Relaxed crystal structures

Sn2TeS (P21/m), relaxed in r2SCAN+rVV10:
{"group": "P2_1/m", "cell": {"a": 11.449, "b": 4.194, "c": 4.777, "beta": 89.04}, "sites": [["Sn", "2e", 0.1373, 0.25, 0.0904], ["Sn", "2e", 0.5941, 0.25, 0.3366], ["Te", "2e", 0.8461, 0.25, 0.4821], ["S", "2e", 0.3657, 0.25, -0.0002]]}

SnS (Pnma), relaxed in r2SCAN:
{"group": "Pnma", "cell": {"a": 11.335, "b": 3.954, "c": 4.557}, "sites": [["Sn", "4c", 0.1207, 0.25, 0.1363], ["S", "4c", 0.8481, 0.25, 0.4874]]}

Sn4TeS3 (R3), relaxed in r2SCAN+rVV10:
{"group": "R3", "cell": {"a": 9.213, "c": 9.361}, "sites": [["Sn", "3a", 0, 0, 0.003], ["Sn", "9b", 0.1897, 0.329, 0.3598], ["Te", "3a", 0, 0, 0.5326], ["S", "9b", -0.0805, -0.2685, 0.1561]]}

SnS (Pca21), relaxed in r2SCAN+rVV10:
{"group": "Pca2_1", "cell": {"a": 5.919, "b": 6.252, "c": 5.839}, "sites": [["Sn", "4a", 0.014, 0.2379, 0], ["S", "4a", 0.0479, 0.169, 0.4506]]}

Te2S (C2), relaxed in r2SCAN+rVV10:
{"group": "C2", "cell": {"a": 7.362, "b": 4.505, "c": 5.422, "beta": 91.58}, "sites": [["Te", "4c", 0.135, 0.852, 0.3205], ["S", "2a", 0, 0.1898, 0]]}

Te4S5 (C2), relaxed in r2SCAN+rVV10:
{"group": "C2", "cell": {"a": 7.657, "b": 4.335, "c": 15.221, "beta": 90.22}, "sites": [["S", "2a", 0, 0.185, 0], ["Te", "4c", 0.1398, 0.8623, 0.1128], ["S", "4c", 0.9139, 0.9083, 0.226], ["Te", "4c", 0.0104, 0.2781, 0.3393], ["S", "4c", 0.1007, 0.9143, 0.4541]]}

SnS (Pnma), relaxed in r2SCAN+rVV10:
{"group": "Pnma", "cell": {"a": 8.251, "b": 3.902, "c": 6.161}, "sites": [["Sn", "4c", -0.0087, 0.25, 0.2687], ["S", "4c", 0.1766, 0.25, 0.9097]]}

SnS (P21/m), relaxed in r2SCAN+rVV10:
{"group": "P2_1/m", "cell": {"a": 4.255, "b": 4.014, "c": 6.154, "beta": 112.82}, "sites": [["Sn", "2e", 1.0253, 0.25, 0.7391], ["S", "2e", 0.3526, 0.25, 0.1988]]}

SnTe (Pnma), relaxed in r2SCAN:
{"group": "Pnma", "cell": {"a": 8.902, "b": 4.411, "c": 6.733}, "sites": [["Sn", "4c", 0.012, 0.25, 0.2729], ["Te", "4c", 0.1809, 0.25, 0.8895]]}

Sn8TeS7 (R3), relaxed in r2SCAN+rVV10:
{"group": "R3", "cell": {"a": 8.937, "c": 18.559}, "sites": [["Sn", "3a", 0, 0, 0], ["Sn", "3a", 0, 0, 0.4956], ["Sn", "9b", -0.1919, -0.3502, 0.1756], ["Sn", "9b", 0.1596, 0.3468, 0.3435], ["Te", "3a", 0, 0, 0.2642], ["S", "3a", 0, 0, 0.7669], ["S", "9b", 0.0775, 0.2734, 0.077], ["S", "9b", 0.0895, 0.2712, 0.5768]]}

Te4S5 (C2), relaxed in r2SCAN+rVV10:
{"group": "C2", "cell": {"a": 7.419, "b": 4.514, "c": 15.223, "beta": 91.69}, "sites": [["S", "2a", 0, 0.193, 0], ["Te", "4c", 0.1356, 0.8567, 0.1135], ["Te", "4c", 0.8689, 0.8584, 0.2412], ["S", "4c", 0.0064, 0.1879, 0.3572], ["S", "4c", 0.0959, 0.8899, 0.4526]]}
